Relaxed structures from a DFT study of the aqueous equilibrium [TiF2(OH)2(H2O)2] ⇌ [TiF2(OH)3(H2O)]⁻ + H⁺

They can include metastable forms and fragments. Learned potentials proposed many of the starting structures.

A dissolved species with 12 outer waters (2 F, 29 H, 16 O and 1 Ti atoms, charge -1, singlet), relaxed in B3LYP-D4 in a continuum of water:
48
pbc="F F F"
Ti 0.582 0.459 -1.184
F 2.059 -0.369 -2.098
F -0.5 -0.82 -2.129
O 1.833 1.253 -0.021
O 0.282 1.857 -2.334
O -0.854 0.767 0.029
O 0.928 -1.502 0.294
H 2.735 0.882 0.035
H 0.129 2.766 -1.974
H -0.658 1.015 0.961
H 1.171 -1.233 1.215
H 1.576 -2.167 -0.029
O -0.957 -2.494 3.462
H -0.705 -3.317 3.909
H -1.154 -2.757 2.529
O -0.214 1.703 2.569
H 0.228 2.504 2.186
H -0.917 2.027 3.15
O 2.219 -3.546 -1.031
H 2.382 -4.36 -0.532
H 1.317 -3.661 -1.419
O -3.011 -0.877 0.058
H -3.581 -0.56 0.775
H -2.242 -0.248 0.045
O -2.582 2.788 -0.534
H -1.994 2.011 -0.341
H -3.027 2.979 0.305
O -0.37 4.236 -1.093
H -0.515 5.068 -1.567
H -1.27 3.873 -0.884
O -0.407 -3.525 -1.959
H -0.433 -2.555 -2.119
H -0.852 -3.608 -1.092
O -1.336 -2.964 0.763
H -0.506 -2.451 0.591
H -2.043 -2.314 0.538
O 1.141 -0.735 2.897
H 0.428 -1.35 3.188
H 0.706 0.145 2.853
O -1.922 1.005 -3.849
H -1.841 0.116 -3.465
H -1.175 1.469 -3.411
O 1.184 3.575 1.167
H 0.626 3.968 0.463
H 1.541 2.757 0.731
O 4.234 -0.284 -0.521
H 3.534 -0.467 -1.186
H 4.23 -1.061 0.058

A dissolved species (2 F, 6 H, 4 O and 1 Ti atoms, singlet), relaxed in B3LYP-D4 in a continuum of water:
13
pbc="F F F"
Ti -0.838 0.515 -0.421
F -0.548 0.822 -2.23
F -2.234 -0.694 -0.631
O -1.56 1.896 0.126
O 0.647 -1.348 -0.858
O -0.59 -0.306 1.582
O 1.174 1.271 -0.08
H 0.54 -2.157 -0.333
H 0.588 -1.64 -1.782
H -0.041 -1.097 1.716
H -0.322 0.323 2.272
H 1.864 0.587 -0.061
H 1.32 1.83 0.7

A dissolved species (2 F, 2 H, 2 O and 1 Ti atoms, singlet), relaxed in B3LYP-D4 in a continuum of water:
7
pbc="F F F"
Ti -0.139 -0.13 0.477
F 0.965 0.52 1.734
F -1.528 -0.969 1.245
O -0.763 1.191 -0.539
O 0.778 -1.305 -0.514
H 0.983 -1.252 -1.463
H -0.295 1.944 -0.94

A dissolved species (2 F, 6 H, 4 O and 1 Ti atoms, singlet), relaxed in B3LYP-D4 in a continuum of water:
13
pbc="F F F"
Ti -0.334 -0.127 0.617
F -1.674 -0.142 -0.668
F 1.448 0.053 1.108
O -1.075 1.019 1.813
O 0.681 -1.297 -1.056
O -0.721 -1.695 1.445
O 0.276 1.653 -0.666
H 1.23 1.762 -0.81
H -1.009 1.987 1.794
H -0.131 1.685 -1.547
H 1.629 -1.125 -1.172
H 0.281 -1.188 -1.934
H -0.602 -2.585 1.076

A dissolved species with 12 outer waters (2 F, 30 H, 16 O and 1 Ti atoms, singlet), relaxed in B3LYP-D4 in a continuum of water:
49
pbc="F F F"
Ti -0.297 -0.537 1.476
F -1.721 -0.624 0.254
F 1.499 -0.249 2.062
O -1.094 0.635 2.607
O 0.709 -1.571 -0.22
O -0.537 -2.061 2.371
O 0.289 1.364 0.147
H 1.261 1.495 0.116
H -1.317 1.561 2.34
H -0.02 1.41 -0.794
H 1.694 -1.49 -0.324
H 0.328 -1.381 -1.12
H 0.085 -2.852 2.412
O 0.451 -4.37 -0.289
H 0.516 -3.388 -0.323
H 1.129 -4.686 -0.905
O 1.175 -4.092 2.37
H 0.988 -4.368 1.443
H 2.004 -3.56 2.302
O 3.071 1.217 0.448
H 2.734 0.789 1.262
H 3.695 1.899 0.74
O -1.153 5.641 2.239
H -1.276 6.293 1.531
H -0.261 5.818 2.578
O -1.546 3.045 1.382
H -0.768 2.74 0.869
H -1.366 3.97 1.671
O -0.558 1.572 -2.425
H -0.172 2.267 -2.979
H -1.552 1.655 -2.506
O -0.305 -1.093 -2.661
H -0.289 -0.102 -2.714
H 0.256 -1.41 -3.385
O -3.074 -1.243 -2.965
H -2.091 -1.304 -2.92
H -3.306 -1.55 -3.854
O -3.232 1.51 -2.522
H -3.282 0.547 -2.726
H -3.418 1.563 -1.552
O 3.305 -2.319 2.16
H 3.537 -2.218 1.216
H 2.701 -1.561 2.302
O 3.398 -1.341 -0.513
H 3.494 -0.378 -0.332
H 3.762 -1.49 -1.399
O -3.525 1.455 0.225
H -2.949 2.146 0.619
H -2.973 0.648 0.285

A dissolved species with 12 outer waters (2 F, 30 H, 16 O and 1 Ti atoms, singlet), relaxed in B3LYP-D4 in a continuum of water:
49
pbc="F F F"
Ti -1.344 -0.778 1.171
F -2.429 -1.02 -0.309
F 0.221 -0.445 2.164
O -2.403 0.483 1.988
O 0.061 -1.94 -0.073
O -1.826 -2.274 2.087
O -0.471 0.926 -0.088
H 0.511 1.058 -0.045
H -2.103 1.419 2.062
H -0.725 0.912 -1.047
H 1.013 -1.638 -0.051
H -0.175 -1.95 -1.045
H -1.211 -3.033 2.173
O 2.637 -1.231 -0.051
H 2.891 -1.736 0.759
H 2.605 -0.272 0.178
O -3.947 1.204 -2.287
H -4.178 1.208 -1.324
H -4.28 2.047 -2.631
O -0.294 -1.79 -2.722
H 0.677 -1.712 -2.872
H -0.646 -0.875 -2.805
O 2.954 -2.837 2.164
H 2.115 -3.346 2.064
H 3.659 -3.499 2.103
O 2.48 -1.729 -2.768
H 2.631 -1.558 -1.809
H 2.917 -0.995 -3.227
O 1.197 2.017 2.854
H 0.431 2.553 2.565
H 0.863 1.099 2.768
O -1.188 2.953 1.638
H -0.958 2.442 0.828
H -1.625 3.762 1.335
O -1.294 0.826 -2.658
H -0.963 1.504 -3.266
H -2.271 0.991 -2.569
O 2.174 1.419 0.315
H 2.593 2.144 -0.205
H 2.006 1.769 1.22
O 0.436 -3.995 1.708
H 0.387 -4.921 1.425
H 0.307 -3.458 0.893
O -4.615 1.094 0.376
H -3.852 0.855 0.953
H -4.959 1.921 0.746
O 3.326 3.437 -1.167
H 3.994 3.106 -1.789
H 2.672 3.882 -1.729

A dissolved species (2 F, 5 H, 4 O and 1 Ti atoms, charge -1, singlet), relaxed in B3LYP-D4 in a continuum of water:
12
pbc="F F F"
Ti -0.278 0.007 0.565
F -0.627 1.682 1.373
F 1.513 0.159 1.19
O -1.048 -0.928 1.972
O 0.336 -1.456 -0.492
O -1.741 0.197 -0.613
O 0.805 1.464 -1.135
H 0.808 1.032 -2.004
H 1.25 -1.735 -0.33
H -1.652 -0.031 -1.55
H -1.107 -1.894 1.905
H 1.741 1.504 -0.88

A dissolved species (2 F, 3 H, 3 O and 1 Ti atoms, charge -1, singlet), relaxed in B3LYP-D4 in a continuum of water:
9
pbc="F F F"
Ti 0.092 0.008 -0.029
F -1.701 -0.105 0.51
F 1.881 0.115 -0.564
O -0.034 -1.669 -0.852
O 0.636 0.149 1.756
O -0.326 1.555 -0.995
H -0.889 -2.12 -0.772
H 0.408 1.969 -1.476
H -0.067 0.098 2.423

A dissolved species (2 F, 5 H, 4 O and 1 Ti atoms, charge -1, singlet), relaxed in B3LYP-D4 in a continuum of water:
12
pbc="F F F"
Ti -0.659 -0.081 0.761
F 0.975 0.525 1.536
F -1.682 -0.397 -0.815
O -0.558 -1.892 1.357
O -0.305 1.841 -0.389
O 1.088 -0.883 -0.876
O -1.803 0.531 1.817
H 1.922 -0.403 -0.758
H 0.07 -2.421 0.842
H -0.505 1.765 -1.335
H 0.614 2.149 -0.336
H 0.844 -0.733 -1.803

A dissolved species (2 F, 5 H, 4 O and 1 Ti atoms, charge -1, singlet), relaxed in B3LYP-D4 in a continuum of water:
12
pbc="F F F"
Ti 0.668 -0.365 0.684
F 0.437 1.356 1.507
F 2.519 -0.114 0.433
O 0.622 -1.416 1.982
O 0.497 1.227 -1.265
O -1.576 -0.101 0.586
O 0.371 -1.528 -0.825
H 0.045 2.039 -0.99
H -0.035 0.883 -1.999
H -1.846 0.814 0.764
H -1.968 -0.33 -0.272
H 0.266 -2.465 -0.606

A dissolved species (2 F, 5 H, 4 O and 1 Ti atoms, charge -1, singlet), relaxed in B3LYP-D4 in a continuum of water:
12
pbc="F F F"
Ti -0.1 0.265 -0.514
F 0.574 -0.882 -1.866
F 1.411 1.378 -0.71
O -1.263 1.117 -1.686
O 1.651 -0.876 0.836
O -1.128 -1.221 0.123
O -0.563 1.175 1.074
H -1.868 1.785 -1.328
H 2.276 -0.219 1.182
H 1.26 -1.286 1.623
H -1.044 -2.021 -0.416
H -1.207 0.785 1.683

A dissolved species (2 F, 5 H, 4 O and 1 Ti atoms, charge -1, singlet), relaxed in B3LYP-D4 in a continuum of water:
12
pbc="F F F"
Ti 0.221 0.262 -0.524
F 0.977 -0.813 -1.882
F -1.501 -0.118 -1.236
O 1.766 0.03 0.547
O 0.594 1.839 -1.432
O -0.663 0.984 1.001
O -0.331 -1.969 0.425
H 1.687 0.118 1.508
H 0.399 2.681 -0.991
H -1.625 1.068 0.932
H -1.277 -2.109 0.261
H -0.247 -1.973 1.391

A dissolved species (2 F, 5 H, 4 O and 1 Ti atoms, charge -1, singlet), relaxed in B3LYP-D4 in a continuum of water:
12
pbc="F F F"
Ti -0.143 -0.427 0.292
F -1.849 -0.385 -0.479
F 1.674 -0.085 0.725
O 0.494 -1.526 -1.13
O 0.305 1.324 -1.42
O -0.574 1.13 1.309
O -0.476 -1.757 1.54
H 1.438 -1.518 -1.344
H -0.275 2.089 -1.279
H 0.081 1.003 -2.308
H 0.155 1.643 1.688
H -0.83 -1.491 2.404

A dissolved species (2 F, 5 H, 4 O and 1 Ti atoms, charge -1, singlet), relaxed in B3LYP-D4 in a continuum of water:
12
pbc="F F F"
Ti 0.44 -0.195 0.308
F -0.238 -1.14 -1.191
F 0.695 1.042 1.688
O -0.823 -1.147 1.378
O 1.927 -1.253 0.637
O 1.177 1.056 -0.933
O -1.577 1.218 -0.094
H -1.447 -1.744 0.94
H 2.756 -1.015 0.193
H 1.042 0.887 -1.877
H -2.392 0.692 -0.063
H -1.561 1.6 -0.986

A dissolved species with 12 outer waters (2 F, 27 H, 15 O and 1 Ti atoms, charge -1, singlet), relaxed in B3LYP-D4 in a continuum of water:
45
pbc="F F F"
Ti 0.503 0.023 -1.599
F -1.42 0.033 -1.794
F 2.358 -0.053 -1.483
O 0.505 -1.625 -2.482
O 0.36 0.091 0.249
O 0.566 1.654 -2.486
H -0.374 -2.017 -2.675
H 1.288 2.258 -2.172
H -0.42 -0.305 0.725
O 2.013 -1.712 1.545
H 1.528 -1.027 1.026
H 1.423 -1.839 2.325
O -1.708 3.058 0.63
H -0.836 2.733 0.905
H -1.609 3.238 -0.339
O -1.588 -3.437 0.068
H -0.607 -3.557 -0.053
H -1.915 -4.264 0.452
O 2.429 3.279 -1.296
H 2.169 4.212 -1.33
H 2.22 2.986 -0.376
O -2.254 -2.489 -2.474
H -2.245 -1.535 -2.265
H -2.111 -2.915 -1.598
O -3.199 0.747 0.162
H -2.685 0.482 -0.629
H -2.751 1.582 0.435
O 1.819 2.194 1.175
H 1.198 1.462 0.925
H 1.348 2.727 1.834
O -1.516 3.357 -2.085
H -1.204 4.219 -2.399
H -0.777 2.727 -2.288
O 1.08 -3.5 -0.428
H 0.999 -2.875 -1.183
H 1.474 -2.958 0.294
O 0.064 -1.857 3.536
H -0.639 -1.496 2.949
H 0.19 -1.185 4.222
O 3.76 0.418 2.26
H 3.26 -0.406 2.075
H 3.158 1.118 1.927
O -1.706 -1.107 1.536
H -1.767 -1.946 1.02
H -2.384 -0.494 1.16

A dissolved species with 12 outer waters (2 F, 27 H, 15 O and 1 Ti atoms, charge -1, singlet), relaxed in B3LYP-D4 in a continuum of water:
45
pbc="F F F"
Ti -0.029 -0.091 0.49
F -1.897 -0.194 0.792
F 1.841 0.02 0.197
O 0.025 -1.876 -0.004
O 0.237 0.434 2.253
O -0.342 1.214 -0.79
H -0.78 -2.455 -0.05
H 0.426 1.681 -1.213
H -0.551 0.606 2.832
O -1.915 0.994 3.825
H -2.505 1.539 3.243
H -1.652 1.587 4.545
O -3.535 2.386 2.129
H -3.062 2.643 1.295
H -3.877 3.216 2.492
O 1.933 2.52 2.585
H 1.305 1.757 2.467
H 1.369 3.27 2.826
O -1.111 -4.2 -2.901
H -1.678 -3.955 -3.647
H -0.387 -3.52 -2.891
O 0.798 -2.28 -2.624
H 1.729 -2.604 -2.591
H 0.576 -2.076 -1.684
O 1.75 2.549 -1.899
H 2.326 2.773 -1.123
H 1.449 3.402 -2.245
O -2.264 3.026 -0.208
H -1.548 2.37 -0.422
H -1.811 3.881 -0.157
O 3.32 3.013 0.28
H 2.808 2.859 1.115
H 3.662 3.917 0.355
O -2.113 -3.537 -0.386
H -1.857 -3.8 -1.301
H -2.836 -2.879 -0.495
O 3.452 -3.086 -2.383
H 3.519 -4.034 -2.197
H 3.636 -2.642 -1.517
O -3.94 -1.416 -0.438
H -3.238 -0.872 -0.017
H -4.064 -1.027 -1.317
O 3.872 -1.719 -0.038
H 3.844 -2.296 0.74
H 3.116 -1.099 0.079

A dissolved species with 12 outer waters (2 F, 29 H, 16 O and 1 Ti atoms, charge -1, singlet), relaxed in B3LYP-D4 in a continuum of water:
48
pbc="F F F"
Ti -0.791 -0.544 0.835
F 1.008 -0.245 1.514
F -2.143 -0.887 -0.498
O -0.927 -2.247 1.657
O -0.131 1.071 -0.527
O 0.62 -1.696 -0.939
O -1.68 0.409 1.879
H 1.419 -1.133 -0.986
H -0.322 -2.938 1.317
H -0.633 1.176 -1.378
H 0.816 0.938 -0.801
H 0.209 -1.589 -1.829
O -3.683 1.235 -1.207
H -3.464 1.854 -0.47
H -3.28 0.39 -0.912
O 2.412 0.478 -1.213
H 2.688 0.716 -2.11
H 3.024 0.965 -0.599
O -1.531 1.329 -2.827
H -2.41 1.407 -2.368
H -1.41 2.145 -3.336
O 1.16 -3.945 0.572
H 1.014 -3.278 -0.135
H 1.773 -3.479 1.184
O -0.641 -2.129 4.349
H -0.571 -3.046 4.651
H -0.751 -2.196 3.364
O -2.907 2.697 1.045
H -2.105 3.229 0.869
H -2.526 1.863 1.423
O 3.917 1.819 0.602
H 4.275 2.655 0.268
H 3.193 2.076 1.231
O 2.656 -2.248 2.241
H 2.094 -1.48 1.992
H 3.533 -2.042 1.883
O -0.506 -1.176 -3.425
H 0.074 -1.152 -4.2
H -0.872 -0.266 -3.33
O -2.495 -2.86 -2.339
H -2.472 -2.25 -1.574
H -1.834 -2.45 -2.931
O 1.79 2.236 2.264
H 1.462 1.329 2.073
H 1.149 2.817 1.801
O -0.183 3.537 0.681
H 0.134 4.216 0.068
H -0.154 2.69 0.172

A dissolved species with 12 outer waters (2 F, 29 H, 16 O and 1 Ti atoms, charge -1, singlet), relaxed in B3LYP-D4 in a continuum of water:
48
pbc="F F F"
Ti -0.605 -0.83 -0.194
F 1.039 -0.793 0.867
F -1.678 -0.889 -1.732
O -1.002 -2.624 0.335
O 0.337 0.801 -1.219
O 0.938 -1.996 -1.775
O -1.594 0.061 0.859
H 1.842 -1.607 -1.73
H -0.536 -3.298 -0.183
H -0.01 1.084 -2.103
H 0.696 1.598 -0.753
H 0.629 -1.756 -2.679
O -0.372 2.226 2.148
H -0.864 1.526 1.657
H 0.18 1.7 2.763
O 1.365 2.859 0.202
H 1.261 3.768 -0.116
H 0.732 2.75 0.965
O 0.13 -1.161 -4.319
H 0.877 -1.107 -4.933
H -0.141 -0.227 -4.163
O 0.968 0.104 3.426
H 1.773 -0.097 3.926
H 1.085 -0.311 2.542
O 3.474 -0.808 -1.782
H 3.453 -0.163 -1.032
H 3.495 -0.26 -2.581
O 3.218 0.738 0.486
H 2.456 0.155 0.702
H 2.787 1.604 0.341
O -3.219 1.949 -0.207
H -2.868 2.785 0.136
H -2.632 1.25 0.184
O -1.776 -0.541 3.56
H -0.844 -0.315 3.762
H -1.836 -0.324 2.599
O -3.19 1.893 -2.938
H -3.2 1.938 -1.946
H -3.57 2.733 -3.235
O -0.636 1.432 -3.647
H -1.588 1.652 -3.455
H -0.263 2.207 -4.093
O 1.421 -3.404 3.752
H 0.471 -3.362 3.473
H 1.595 -4.346 3.891
O -1.2 -3.209 2.963
H -1.469 -2.321 3.293
H -1.131 -3.064 1.983
